Relaxed structures: amorphous SiO2/HfO2 with an oxide layer of 75% W and 25% Ta

Each slab has the added oxide between SiO2 below and HfO2 above. Learned potentials melted, quenched and relaxed it. DFT then relaxed only its middle, for up to 12 steps.

A slab (Hf24O119Si24Ta2W6), relaxed in r2SCAN:
175
Lattice="10.5 0 0 0 10.5 0 0 0 31" pbc="T T F"
O 7.008 1.477 5.484
O 7.602 4.289 5.517
O 7.91 9.407 5.569
O 3.692 1.853 5.684
O 8.846 6.849 5.742
O 3.615 4.779 5.785
O 2.352 7.379 5.86
O 5.194 10.15 5.888
O 0.074 8.82 6.092
Si 6.789 10.482 6.128
O 2.514 9.981 6.186
Si 7.038 2.917 6.254
Si 9.007 8.393 6.295
Si 3.836 0.393 6.438
Si 3.943 3.288 6.439
Si 7.943 5.652 6.389
Si 2.973 6.073 6.607
Si 1.629 8.667 6.58
O 6.534 6.389 6.702
O 5.534 3.272 6.794
O 8.116 2.613 7.42
O 1.665 5.462 7.358
O 4.109 6.675 7.613
O 2.869 3.189 7.668
O 6.96 10.434 7.749
O 8.678 5.124 7.753
O 8.649 8.45 7.893
O 3.984 0.674 8.043
O 0.127 3.354 7.972
Si 5.672 6.67 8.033
Si 1.584 4.051 8.136
O 1.655 8.47 8.207
Si 9.042 3.619 8.268
O 6.181 8.06 8.728
Si 7.398 9.168 8.669
O 5.913 5.393 9.001
Si 4.101 0.391 9.596
Si 1.912 8.931 9.707
O 8.736 3.546 9.846
O 1.771 4.244 9.76
O 3.409 9.478 9.89
O 7.931 9.439 10.139
O 0.866 10.1 10.096
O 5.572 0.325 10.284
O 3.365 1.621 10.33
Si 5.342 5.296 10.548
O 1.781 7.688 10.693
O 4.921 3.754 10.753
O 4.035 6.257 10.776
O 9.693 1.407 10.913
Si 9.28 2.933 11.233
Si 0.1 0.166 11.38
Si 4.021 2.609 11.435
Si 1.596 4.168 11.371
O 6.46 5.731 11.61
Si 2.742 6.782 11.613
Si 8.088 9.33 11.742
O 0.113 3.687 11.77
Si 5.674 0.341 11.926
O 2.71 3.243 12.126
O 1.77 5.597 12.059
O 9.648 9.568 12.07
O 7.206 0.072 12.335
O 7.697 7.907 12.331
O 4.989 1.733 12.418
O 8.243 3.15 12.444
O 4.777 9.593 12.445
O 1.142 0.608 12.57
Si 6.875 6.63 12.907
O 3.136 7.582 12.963
O 7.952 5.658 13.711
O 5.605 7.186 13.712
W 4.213 8.694 13.989
O 9.887 2.07 14.23
Ta 8.662 3.95 14.17
W 0.653 0.849 14.365
O 2.913 9.777 14.385
O 5.816 9.732 14.713
O 2.62 5.568 14.901
O 10.359 9.983 14.969
O 7.376 3.508 15.33
O 10.105 4.402 15.362
O 1.803 1.482 15.647
O 5.216 4.866 15.819
O 4.352 8.215 15.969
O 7.092 7.535 16.174
W 3.482 5.103 16.29
W 6.218 8.992 16.325
O 7.65 10.153 16.735
O 2.911 3.502 16.807
O 4.509 1.407 16.99
Si 10.16 4.544 16.997
O 8.99 1.976 17.122
Ta 6.764 4.525 17.075
W 2.833 1.473 17.265
O 8.581 4.819 17.372
O 0.379 5.939 17.462
O 3.271 6.353 17.607
O 2.583 10.173 17.639
W 8.774 0.491 17.922
O 0.424 3.407 17.862
O 10.236 9.939 17.859
Hf 3.448 8.34 18.006
O 5.455 9.313 18.007
O 6.063 5.886 18.119
O 6.419 3.102 18.159
O 2.4 2.021 18.936
O 1.672 7.997 19.064
Hf 0.45 6.322 19.35
O 7.615 0.377 19.382
O 10.026 1.147 19.686
O 4.378 8.034 19.737
O 4.398 4.389 19.758
O 9.762 4.566 19.837
O 9.743 7.917 19.819
Hf 0.542 9.583 19.752
O 4.947 1.044 19.942
Hf 0.661 2.996 19.872
Hf 5.455 6.259 20.034
Hf 5.794 2.926 20.076
O 1.704 5.054 20.267
Hf 5.799 9.609 20.263
O 6.86 7.71 20.414
O 6.837 4.864 20.621
O 2.054 10.333 20.657
O 7.415 2.514 21.186
Hf 8.636 0.947 21.317
Hf 3.408 1.019 21.362
O 2.082 2.683 21.353
Hf 3.237 4.428 21.415
Hf 8.572 4.382 21.408
Hf 8.534 8.088 21.432
O 7.353 9.859 21.617
O 9.925 9.715 21.653
O 9.873 2.729 21.777
O 4.612 2.822 21.843
O 4.491 6.03 21.816
O 4.63 9.891 21.841
O 9.425 6.247 21.859
O 3.373 0.996 23.5
O 8.622 0.978 23.5
O 3.373 4.489 23.494
O 8.622 4.479 23.494
O 3.372 7.998 23.497
O 8.622 7.982 23.498
O 0.652 0.989 23.696
O 5.902 0.987 23.693
O 0.652 4.486 23.696
O 5.902 4.486 23.69
O 0.65 7.991 23.697
O 5.902 7.99 23.692
Hf 4.787 2.737 23.979
Hf 10.038 2.736 23.981
Hf 4.79 6.238 23.975
Hf 10.04 6.235 23.981
Hf 4.785 9.739 23.983
Hf 10.036 9.738 23.984
Hf 2.122 0.991 25.087
Hf 7.371 0.982 25.084
Hf 2.127 4.489 25.082
Hf 7.375 4.481 25.08
Hf 2.124 7.992 25.084
Hf 7.373 7.982 25.083
O 3.423 6.242 25.448
O 0.977 2.741 25.512
O 3.42 2.744 25.456
O 6.226 2.735 25.507
O 8.667 2.73 25.453
O 0.982 6.241 25.507
O 6.229 6.235 25.504
O 8.672 6.226 25.453
O 0.975 9.743 25.513
O 3.418 9.743 25.457
O 6.225 9.735 25.511
O 8.667 9.727 25.458

A slab (Hf24O119Si24Ta2W6), relaxed in r2SCAN:
175
Lattice="10.5 0 0 0 10.5 0 0 0 31" pbc="T T F"
O 0.666 5.363 5.425
O 9.705 2.914 5.507
O 2.442 7.147 5.795
O 10.183 0.298 5.934
O 4.953 0.424 5.866
O 7.594 1.298 5.945
O 0.193 8.203 6.031
O 2.316 9.972 6.032
Si 10.303 4.247 6.241
Si 0.956 6.766 6.248
Si 9.18 1.547 6.284
O 4.221 5.457 6.273
O 5.508 2.968 6.401
Si 6.073 1.426 6.548
O 6.653 5.391 6.539
O 4.506 8.368 6.494
Si 0.749 9.684 6.497
Si 3.874 9.891 6.568
O 9.153 5.271 6.699
Si 3.725 6.947 6.731
Si 5.353 4.503 6.918
Si 7.882 5.614 7.544
O 0.578 3.699 7.562
O 0.909 6.389 7.848
O 9.308 1.839 7.882
O 6.154 0.969 8.113
O 0.769 9.697 8.131
O 3.804 10.355 8.133
O 7.91 7.113 8.195
O 3.369 6.848 8.327
O 5.13 4.514 8.539
Si 10.492 2.656 8.658
O 7.689 4.542 8.765
O 1.204 1.643 9.035
Si 2.011 6.292 9.033
Si 4.909 0.551 9.082
Si 0.695 0.1 9.458
Si 6.332 4.756 9.631
O 4.373 1.966 9.717
O 2.136 4.905 9.84
Si 7.786 7.213 9.828
O 9.609 0.165 9.873
O 9.908 3.308 10.024
O 1.633 7.439 10.055
O 6.459 6.302 10.209
O 7.844 8.725 10.409
O 5.206 10.109 10.364
O 9.066 6.507 10.511
O 6.242 3.616 10.748
O 1.409 9.876 10.741
Si 8.56 10.09 10.944
Si 4.885 2.767 11.042
O 7.351 0.576 11.338
Si 1.535 8.345 11.347
Si 2.398 4.455 11.392
Si 10.294 3.409 11.595
O 3.875 3.893 11.559
O 1.394 3.237 11.732
Si 5.82 0.217 11.756
Si 9.67 6.459 12.004
O 0.254 7.66 12.14
O 5.14 1.631 12.157
O 9.973 4.874 12.213
O 9.419 10.029 12.341
O 2.123 5.687 12.393
O 2.747 8.204 12.397
O 9.616 2.216 12.461
O 5.657 9.729 13.003
Si 9.894 0.815 13.202
O 8.633 6.812 13.209
O 0.962 0.709 13.653
O 6.999 4.49 13.932
W 2.605 6.85 13.859
O 3.723 5.702 14.423
Ta 7.481 6.04 14.487
O 6.019 7.187 14.505
O 9.063 0.694 14.616
Hf 5.309 8.96 14.748
O 3.453 8.264 14.797
O 1.143 6.894 14.961
Si 1.356 0.65 15.221
O 2.913 0.369 15.522
O 7.164 9.574 15.596
O 5.145 1.714 15.817
O 0.949 2.044 15.949
O 0.489 9.922 15.868
W 8.852 9.946 16.008
O 7.999 5.977 16.398
O 9.353 8.254 16.359
Hf 0.936 7.939 16.708
O 4.778 9.483 16.775
W 4.137 0.868 16.897
O 6.553 3.905 17.235
O 1.822 4.443 17.322
O 2.618 6.809 17.361
O 8.784 0.331 17.531
O 9.728 3.454 17.471
W 0.847 2.94 17.6
O 5.441 6.64 17.595
O 3.006 2.009 17.661
W 7.058 6.059 17.95
O 2.026 9.136 18.004
O 0.23 6.661 18.097
Hf 3.865 8.179 18.144
O 5.754 1.255 18.262
O 0.605 1.332 18.677
W 6.366 2.966 18.7
Ta 1.68 5.801 18.882
O 7.706 7.372 18.878
O 3.819 10.35 19.03
O 7.216 4.833 19.417
O 7.82 2.254 19.529
O 4.841 3.523 19.485
O 1.032 3.937 19.486
Hf 9.245 0.584 19.622
O 5.212 8.419 19.687
Hf 1.924 0.059 19.755
O 3.357 6.727 19.774
O 0.111 9.484 19.796
O 7.582 9.954 19.982
Hf 5.615 10.455 20.032
O 0.979 6.41 20.57
O 2.384 1.725 20.842
O 10.113 1.45 21.099
O 5.203 1.346 21.249
O 8.819 6.734 21.248
Hf 0.659 3.098 21.328
Hf 4.421 7.577 21.343
Hf 0.367 8.099 21.31
Hf 7.572 8.275 21.253
Hf 4.096 2.949 21.371
Hf 7.629 5.071 21.412
O 2.236 9.1 21.413
O 6.152 6.67 21.501
O 9.372 4.131 21.808
O 5.719 9.253 21.844
O 2.421 4.089 21.889
O 5.829 4.111 21.87
O 9.237 9.232 21.901
O 0.575 2.834 23.482
O 4.078 2.832 23.478
O 7.576 2.836 23.477
O 0.584 8.085 23.464
O 4.078 8.083 23.475
O 7.577 8.086 23.468
O 0.581 0.115 23.661
O 4.082 0.111 23.674
O 7.579 0.113 23.668
O 0.583 5.36 23.667
O 4.081 5.359 23.668
O 7.581 5.363 23.665
Hf 9.33 9.5 23.947
Hf 2.331 4.244 23.961
Hf 5.831 4.246 23.956
Hf 9.329 4.248 23.962
Hf 2.33 9.497 23.953
Hf 5.831 9.498 23.958
Hf 0.58 1.579 25.062
Hf 4.081 1.583 25.063
Hf 7.581 1.584 25.061
Hf 0.583 6.837 25.05
Hf 4.082 6.83 25.058
Hf 7.582 6.835 25.053
O 2.33 2.876 25.437
O 5.828 2.877 25.432
O 9.324 2.88 25.439
O 2.325 8.129 25.428
O 5.834 8.126 25.43
O 9.332 8.131 25.418
O 2.327 0.434 25.482
O 5.833 0.434 25.489
O 9.333 0.436 25.479
O 2.333 5.686 25.483
O 5.832 5.684 25.481
O 9.332 5.691 25.481

A slab (Hf24O119Si24Ta2W6), relaxed in r2SCAN:
175
Lattice="10.5 0 0 0 10.5 0 0 0 31" pbc="T T F"
O 6.724 8.22 5.341
O 9.567 7.525 5.362
O 1.742 6.793 5.818
O 4.538 7.1 5.862
Si 8.147 7.855 6.13
Si 0.199 6.823 6.341
Si 5.357 8.448 6.279
O 7.968 3.675 6.511
O 10.166 5.298 6.59
Si 3.17 6.574 6.59
O 4.016 9.436 6.622
O 6.979 1.038 6.803
O 5.403 3.307 6.791
O 3.407 5.007 6.842
O 8.493 9.266 6.912
O 7.877 6.436 6.975
Si 6.842 2.643 7.139
Si 8.683 5.002 7.196
O 6.141 8.973 7.636
Si 7.304 10.127 7.624
O 0.11 7.643 7.743
Si 4.506 4.257 7.758
O 3.148 7.397 7.995
Si 3.329 9.028 8.07
O 1.824 9.548 8.319
O 6.963 2.756 8.749
O 5.345 5.358 8.671
O 3.683 3.305 8.769
O 8.854 4.557 8.77
Si 0.592 8.653 8.906
O 7.638 0.006 9.151
O 9.391 1.949 9.396
Si 8.365 3.183 9.446
O 4.172 9.455 9.386
O 10.077 9.801 9.39
Si 9.045 0.404 9.831
Si 5.27 5.946 10.22
O 0.645 7.717 10.305
Si 3.736 3.427 10.437
O 6.813 5.843 10.747
O 4.774 7.409 10.688
O 4.183 4.931 10.858
Si 4.673 9.034 10.854
O 8.144 3.467 10.976
O 4.848 2.424 11.09
O 6.133 9.657 11.08
O 2.39 3.132 11.27
O 8.751 0.123 11.376
Si 7.543 4.768 11.703
Si 0.471 7.643 11.954
O 3.69 9.646 11.987
Si 7.251 10.385 11.971
O 6.881 1.4 12.314
Si 5.81 2.576 12.378
O 6.36 4.097 12.549
O 8.806 5.34 12.48
O 1.391 8.83 12.483
O 0.736 6.126 12.572
O 1.835 1.035 12.661
Si 1.826 2.667 12.736
O 9.553 7.979 12.738
O 0.402 3.482 12.824
Si 2.397 10.004 12.935
Si 10.237 4.945 13.159
O 7.469 9.366 13.184
O 5.204 2.42 13.853
O 2.655 3.14 14.108
O 5.316 10.242 14.124
W 8.889 8.844 14.276
O 9.944 10.156 14.414
O 2.523 9.857 14.53
O 9.819 4.869 14.732
O 7.39 3.7 15.06
Si 6.041 2.823 15.166
O 9.34 7.661 15.617
O 7.378 9.252 15.593
W 5.756 10.056 15.749
Si 8.718 4.318 15.815
O 6.409 1.452 15.991
W 2.767 3.354 16.021
O 4.819 3.432 16.073
O 1.251 2.465 16.239
O 2.259 4.997 16.231
O 4.585 8.808 16.289
O 4.009 0.775 16.468
Hf 2.672 9.77 16.481
O 9.443 3.181 16.708
O 8.995 0.533 16.752
O 8.23 5.522 16.778
O 2.176 7.726 16.799
W 10.195 1.549 17.343
O 1.09 0.331 17.372
Ta 8.998 7.149 17.529
O 0.127 5.873 17.675
Hf 5.16 1.93 17.759
O 3.284 3.007 17.875
W 1.823 6.455 17.962
O 7.23 7.898 18.019
O 10.112 8.624 17.996
O 6.713 3.112 18.117
O 6.094 10.414 18.131
O 3.238 5.559 18.492
O 3.224 9.512 18.542
O 9.624 1.855 19.083
Ta 6.545 8.989 19.338
O 9.109 7.001 19.54
O 1.577 7.477 19.543
O 4.817 7.824 19.697
O 4.867 2.336 19.759
O 1.544 2.417 19.886
Hf 6.672 3.757 19.924
O 1.343 4.898 19.924
Hf 3.19 3.729 19.991
O 8.526 4.537 20.016
O 5.056 4.927 20.01
Hf 10.215 8.792 20.015
O 8.286 9.759 19.961
Hf 10.312 3.568 20.247
W 3.364 9.107 20.251
O 1.53 9.877 20.297
O 4.983 10.098 20.307
O 6.882 7.528 20.98
O 6.967 2.238 21.205
Hf 8.523 6.234 21.328
Hf 5.098 6.424 21.318
Hf 8.465 0.811 21.435
Hf 1.494 1.119 21.437
Hf 1.478 6.306 21.422
Hf 5.067 1.222 21.502
O 3.182 7.65 21.508
O 3.279 2.331 21.646
O 10.311 7.519 21.611
O 10.14 2.224 21.67
O 3.21 5.081 21.778
O 10.167 10.225 21.818
O 10.28 4.974 21.884
O 6.76 5.13 21.881
O 3.268 10.326 21.866
O 6.753 10.384 21.999
O 1.497 0.953 23.54
O 5.009 0.954 23.537
O 8.502 0.96 23.537
O 1.506 6.202 23.532
O 5.001 6.205 23.535
O 8.501 6.208 23.532
O 1.503 3.673 23.728
O 5.002 3.675 23.725
O 8.502 3.68 23.732
O 1.5 8.925 23.73
O 5.002 8.927 23.734
O 8.501 8.93 23.729
Hf 3.252 4.791 24.015
Hf 6.751 4.794 24.015
Hf 10.254 4.792 24.015
Hf 3.251 10.039 24.02
Hf 6.752 10.046 24.022
Hf 10.251 10.045 24.021
Hf 1.501 2.206 25.123
Hf 5.003 2.208 25.119
Hf 8.502 2.207 25.124
Hf 1.5 7.453 25.118
Hf 5.001 7.454 25.121
Hf 8.501 7.458 25.117
O 3.254 0.911 25.49
O 6.756 0.913 25.497
O 10.249 0.912 25.498
O 3.253 3.353 25.546
O 6.749 3.356 25.544
O 10.253 3.355 25.547
O 3.252 6.159 25.49
O 6.751 6.162 25.489
O 10.254 6.161 25.486
O 3.248 8.601 25.549
O 6.752 8.603 25.547
O 10.25 8.602 25.545

A slab (Hf24O119Si24Ta2W6), relaxed in r2SCAN:
175
Lattice="10.5 0 0 0 10.5 0 0 0 31" pbc="T T F"
O 8.241 4.316 5.406
O 5.349 4.508 5.538
O 0.232 5.026 5.525
O 10.277 2.437 5.927
O 2.716 5.594 5.939
O 0.695 7.567 5.995
Si 9.689 3.949 6.111
Si 6.854 4.629 6.221
O 0.072 10.287 6.174
Si 1.188 6.043 6.343
O 8.18 1.117 6.368
O 2.595 9.152 6.354
Si 3.985 4.705 6.464
O 5.634 1.477 6.587
Si 9.772 1.103 6.726
O 3.477 3.138 6.702
O 6.851 6.189 6.73
Si 0.996 9.025 6.662
O 5.046 8.304 7.167
Si 7.044 1.832 7.282
Si 4.295 1.884 7.4
O 6.988 3.467 7.372
Si 3.743 9.258 7.504
O 3.729 0.395 7.717
O 9.613 4.097 7.739
O 4.532 5.652 7.714
Si 5.669 6.847 7.67
O 0.929 5.877 7.954
O 0.747 9.041 8.273
O 9.845 1.242 8.377
O 7.288 1.22 8.778
O 4.702 2.615 8.784
Si 10.188 5.199 8.777
O 3.22 8.6 8.897
O 8.946 6.193 9.061
O 6.398 7.083 9.095
Si 8.715 1.186 9.536
Si 1.738 8.772 9.512
Si 7.577 6.336 9.926
O 0.16 4.487 10.141
O 1.588 7.368 10.266
O 8.86 2.521 10.433
Si 4.334 2.685 10.384
O 8.782 10.387 10.505
O 2.809 2.14 10.591
O 7.05 4.926 10.574
O 1.479 9.971 10.566
O 4.242 4.215 11.027
Si 9.89 3.51 11.187
O 7.956 7.193 11.224
O 5.333 1.74 11.299
O 0.499 2.6 11.896
Si 1.47 7.174 11.86
Si 2.05 2.187 12.035
O 10.388 7.076 12.025
Si 8.772 10.332 12.142
O 8.993 4.394 12.213
Si 7.368 4.605 12.152
O 2.33 5.865 12.21
Si 1.336 10.015 12.193
Si 3.423 4.677 12.38
Si 8.909 7.449 12.492
O 7.62 0.875 12.597
Si 6.276 1.775 12.641
O 10.329 10.473 12.586
O 2.233 0.743 12.74
O 1.855 8.546 12.681
O 6.69 3.308 12.761
O 2.727 3.328 12.947
O 8.418 8.936 12.852
O 6.772 5.794 13.093
O 4.369 5.121 13.586
O 5.021 7.889 13.813
O 8.936 6.622 13.882
O 5.474 1.418 14.022
W 5.522 6.387 14.4
O 6.94 6.768 15.562
W 8.805 6.4 15.705
W 4.751 1.411 15.759
O 0.29 5.977 15.813
O 3.844 10.491 15.758
O 5.759 3.764 15.968
O 8.507 4.597 15.977
O 4.493 6.07 15.978
O 3.427 2.734 16.106
O 9.13 8.033 16.352
W 4.284 4.338 16.708
O 8.458 2.36 17.098
O 2.481 5.207 17.143
O 5.813 1.241 17.154
O 7.723 9.883 17.156
W 0.849 5.765 17.508
O 8.839 6.138 17.742
Ta 8.549 4.024 17.929
O 0.09 4.218 18.192
Hf 7.983 8.23 18.159
O 2.054 0.346 18.314
Hf 7.86 0.914 18.277
O 0.762 7.345 18.262
O 4.491 4.106 18.42
O 6.192 7.472 18.569
O 6.936 4.212 18.687
O 9.81 0.422 18.93
W 0.975 0.383 19.619
O 9.047 2.857 19.714
O 7.118 9.812 19.694
O 9.143 8.417 19.776
O 6.755 1.862 19.889
O 3.804 6.276 19.864
O 1.288 2.234 20.046
O 1.335 5.578 20.017
O 4.269 2.009 20.203
Hf 5.632 3.648 20.222
Ta 5.297 7.331 20.214
O 1.251 9.07 20.171
O 4.35 9.139 20.195
O 9.272 5.596 20.314
Hf 0.201 7.268 20.443
Hf 0.172 3.934 20.461
Hf 5.486 0.35 20.592
O 6.104 5.61 20.639
O 1.846 0.414 21.467
O 6.879 7.669 21.506
Hf 8.218 9.256 21.519
Hf 8.221 2.091 21.567
Hf 2.836 2.225 21.619
Hf 2.85 5.665 21.571
Hf 2.836 9.074 21.646
O 7.032 3.729 21.744
Hf 7.844 5.739 21.682
O 9.475 0.395 21.911
O 1.724 3.923 21.864
O 4.243 3.973 21.889
O 1.678 7.341 21.889
O 6.905 0.389 21.995
O 9.56 3.681 22.124
O 4.224 7.379 22.094
O 9.421 7.465 22.098
O 4.187 0.329 22.152
O 3.077 2.138 23.72
O 8.327 2.132 23.72
O 3.076 5.633 23.719
O 8.326 5.636 23.719
O 3.075 9.132 23.718
O 8.325 9.134 23.721
O 0.357 2.133 23.916
O 5.605 2.133 23.918
O 0.355 5.629 23.916
O 5.605 5.635 23.915
O 0.353 9.132 23.916
O 5.606 9.134 23.916
Hf 4.494 0.383 24.201
Hf 9.742 0.383 24.202
Hf 4.491 3.884 24.203
Hf 9.742 3.881 24.203
Hf 4.491 7.384 24.202
Hf 9.741 7.38 24.202
Hf 1.829 2.132 25.306
Hf 7.079 2.133 25.307
Hf 1.829 5.63 25.306
Hf 7.077 5.633 25.305
Hf 1.828 9.131 25.303
Hf 7.079 9.133 25.307
O 0.684 0.383 25.729
O 3.126 0.385 25.671
O 5.933 0.383 25.732
O 8.376 0.386 25.678
O 0.682 3.881 25.733
O 3.125 3.886 25.678
O 5.932 3.885 25.73
O 8.373 3.884 25.675
O 0.684 7.381 25.726
O 3.126 7.383 25.677
O 5.934 7.386 25.729
O 8.377 7.383 25.678

A slab (Hf24O119Si24Ta2W6), relaxed in r2SCAN:
175
Lattice="10.5 0 0 0 10.5 0 0 0 31" pbc="T T F"
O 6.974 1.133 5.416
O 1.548 0.157 5.64
O 4.211 0.313 5.596
O 9.504 0.503 5.606
O 8.792 3.213 5.606
Si 8.408 1.641 6.004
O 10.424 8.464 6.134
Si 5.689 0.572 6.266
Si 2.854 0.858 6.312
O 9.564 5.928 6.254
Si 0.152 10.073 6.299
O 3.076 2.492 6.387
O 7.142 5.053 6.532
Si 8.686 4.574 6.551
O 6.045 9.573 6.761
Si 9.586 7.378 7.031
O 4.683 4.481 7.149
O 8.088 7.968 7.13
O 5.433 1.809 7.303
Si 4.251 2.934 7.449
O 8.391 1.663 7.639
Si 5.97 5.375 7.596
O 5.741 6.997 7.675
Si 6.633 8.383 7.673
O 2.651 0.529 7.922
O 0.215 10.229 7.935
O 0.504 2.255 7.977
O 9.149 4.119 8.045
Si 9.465 2.589 8.441
Si 1.196 0.878 8.556
O 10.138 7.206 8.564
O 3.826 2.789 8.988
O 6.43 4.784 9.032
O 6.766 9.087 9.116
O 9.151 2.253 9.95
O 1.493 4.074 9.969
Si 3.067 3.644 10.136
Si 0.059 7.208 10.11
O 1.478 0.872 10.179
O 4.019 4.941 10.292
Si 5.645 4.757 10.467
O 1.657 7.219 10.52
Si 6.456 9.577 10.626
O 6.09 0.663 10.703
O 10.027 5.773 10.717
O 9.955 8.534 10.784
O 5.827 3.315 11.144
Si 0.522 4.581 11.207
O 5.282 8.596 11.153
O 3.069 2.633 11.394
O 6.108 6.027 11.355
Si 9.218 2.065 11.543
Si 2.26 1.244 11.572
O 7.685 9.343 11.651
O 9.69 0.524 11.763
Si 6.228 1.886 11.792
O 10.182 3.372 11.904
Si 9.269 9.465 11.916
Si 2.177 6.758 12.007
Si 5.29 7.251 12.049
O 7.766 2.145 12.209
O 3.747 6.825 12.236
O 3.262 0.184 12.254
O 1.567 5.258 12.267
O 1.242 1.537 12.803
O 5.346 1.504 13.093
O 1.53 7.723 13.146
O 9.704 8.912 13.367
O 5.961 7.533 13.493
Si 4.136 0.551 13.621
O 4.615 9.616 14.158
O 9.502 2.348 14.348
W 0.696 2.225 14.427
W 0.295 7.821 14.545
O 3.279 1.249 14.815
Si 5.253 8.288 14.753
O 1.389 3.775 14.971
O 9.101 7.149 15.131
O 0.98 6.311 15.407
O 4.221 7.179 15.388
O 0.808 8.997 15.632
O 0.926 1.042 15.743
O 6.724 0.887 15.817
O 6.568 6.023 15.869
O 6.324 8.636 15.937
Ta 7.847 7.371 16.461
W 2.661 0.706 16.702
O 9.818 4.402 16.674
W 0.941 4.9 16.728
W 4.876 5.909 16.652
O 3.33 9.652 16.695
O 3.131 5.294 16.863
O 5.205 4.128 17.077
W 7.141 0.038 17.234
O 8.361 9.116 17.162
O 1.794 3.383 17.544
O 3.948 1.73 17.593
O 8.308 6.532 18.014
O 1.545 0.639 18.093
O 8.2 1.161 18.153
Ta 3.63 3.668 18.213
O 0.95 5.93 18.211
O 5.131 6.702 18.191
O 5.784 10.42 18.432
O 5.111 3.229 19.517
O 3.257 5.005 19.602
Hf 4.765 1.118 19.84
O 2.871 2.424 19.796
O 10.3 2.426 19.947
O 10.206 7.687 19.929
O 3.134 10.364 19.934
O 10.162 10.374 19.928
Hf 8.391 6.563 20.025
O 6.61 7.748 20.011
Hf 1.383 0.95 20.143
Hf 8.663 1.23 20.146
O 3.143 7.465 20.124
Hf 1.324 6.384 20.206
Hf 4.989 6.367 20.339
O 6.703 1.62 20.367
O 6.932 5.171 20.398
O 9.808 5.231 20.492
Hf 6.392 3.44 21.316
Hf 3.188 3.667 21.432
Hf 3.181 9.002 21.439
O 5.055 10.12 21.357
Hf 10.336 3.649 21.518
O 1.547 4.87 21.55
Hf 10.161 8.986 21.452
O 8.292 10.17 21.485
Hf 6.661 8.992 21.564
O 4.804 4.877 21.715
O 1.412 10.084 21.707
O 8.436 2.712 21.806
O 1.45 2.313 21.939
O 4.717 2.261 21.916
O 1.323 7.589 21.933
O 8.42 7.583 21.916
O 4.922 7.615 21.966
O 3.125 3.506 23.592
O 6.636 3.504 23.595
O 10.133 3.506 23.595
O 3.129 8.753 23.587
O 6.637 8.754 23.589
O 10.132 8.754 23.588
O 3.127 0.977 23.787
O 6.633 0.976 23.784
O 10.129 0.977 23.789
O 3.131 6.226 23.787
O 6.629 6.224 23.783
O 10.128 6.225 23.788
Hf 1.379 2.093 24.078
Hf 4.88 2.09 24.071
Hf 8.381 2.094 24.076
Hf 1.379 7.34 24.069
Hf 4.881 7.34 24.072
Hf 8.38 7.342 24.07
Hf 3.128 4.754 25.179
Hf 6.63 4.756 25.178
Hf 10.129 4.755 25.181
Hf 3.128 10.001 25.174
Hf 6.632 10.005 25.174
Hf 10.129 10.002 25.175
O 4.877 3.459 25.543
O 1.382 8.705 25.544
O 4.881 8.709 25.542
O 8.383 8.708 25.545
O 1.379 0.648 25.604
O 4.88 0.649 25.596
O 8.379 0.651 25.603
O 1.381 3.458 25.555
O 8.384 3.46 25.553
O 1.378 5.902 25.602
O 4.881 5.902 25.605
O 8.376 5.903 25.601
